Relaxed structures: Si/Si0.03125Ge0.96875 on Si0.28125Ge0.71875(001)

Each layer is strained to the substrate's lattice, and an alloy is one quasirandom cell.

A superlattice of the two layers (Ge46Si50), relaxed in r2SCAN:
96
Lattice="7.904 0 0 0 7.904 0 0 0 32.9786" pbc="T T T"
Si 0 0 0.682
Si 3.952 0 0.68
Si 0 3.952 0.679
Si 3.952 3.952 0.667
Si 1.976 0 2
Si 5.928 0 2
Si 1.979 3.952 1.995
Si 5.925 3.952 1.995
Si 1.977 1.977 3.325
Si 5.927 1.977 3.325
Si 1.977 5.927 3.325
Si 5.927 5.927 3.325
Si 0 1.977 4.651
Si 3.952 1.976 4.652
Si 0 5.927 4.651
Si 3.952 5.928 4.652
Si 0 0 5.978
Si 3.952 0 5.979
Si 0 3.952 5.979
Si 3.952 3.952 5.979
Si 1.976 0 7.306
Si 5.928 0 7.306
Si 1.976 3.952 7.306
Si 5.928 3.952 7.306
Si 1.976 1.976 8.633
Si 5.928 1.976 8.633
Si 1.976 5.928 8.633
Si 5.928 5.928 8.633
Si 0 1.977 9.959
Si 3.952 1.978 9.962
Si 0 5.928 9.959
Si 3.952 5.927 9.962
Si 0 0 11.285
Si 3.952 0 11.286
Si 0 3.952 11.287
Si 3.952 3.952 11.293
Si 1.975 0 12.611
Si 5.929 0 12.611
Si 1.972 3.952 12.619
Si 5.932 3.952 12.619
Si 1.971 1.972 13.942
Si 5.933 1.972 13.942
Si 1.971 5.932 13.942
Si 5.933 5.932 13.942
Si 0 1.952 15.275
Si 3.952 1.975 15.252
Si 3.952 5.929 15.252
Si 0 5.952 15.275
Si 0 0 16.624
Ge 3.952 0 16.622
Ge 0 3.952 16.622
Ge 3.952 3.952 16.62
Ge 1.948 0 18.026
Ge 5.956 0 18.026
Ge 1.976 3.952 18.051
Ge 5.928 3.952 18.051
Ge 1.972 1.971 19.467
Ge 5.932 1.971 19.467
Ge 1.972 5.933 19.467
Ge 5.932 5.934 19.467
Ge 0 1.976 20.896
Ge 3.952 1.972 20.89
Ge 0 5.928 20.896
Ge 3.952 5.932 20.89
Ge 0 0 22.32
Ge 3.952 0 22.32
Ge 0 3.952 22.32
Ge 3.952 3.952 22.32
Ge 1.976 0 23.744
Ge 5.928 0 23.744
Ge 1.971 3.952 23.749
Ge 5.933 3.952 23.749
Ge 1.971 1.972 25.173
Ge 5.933 1.972 25.173
Ge 1.971 5.932 25.173
Ge 5.933 5.932 25.173
Ge 0 1.949 26.613
Ge 3.952 1.976 26.59
Ge 3.952 5.928 26.59
Ge 0 5.955 26.613
Si 0 0 28.011
Ge 3.952 0 28.014
Ge 0 3.952 28.014
Ge 3.952 3.952 28.015
Ge 1.947 0 29.411
Ge 5.957 0 29.411
Ge 1.975 3.952 29.438
Ge 5.929 3.952 29.438
Ge 1.971 1.97 30.852
Ge 5.933 1.97 30.852
Ge 1.971 5.934 30.852
Ge 5.933 5.934 30.852
Ge 0 1.975 32.289
Ge 3.952 1.969 32.279
Ge 0 5.929 32.289
Ge 3.952 5.935 32.279
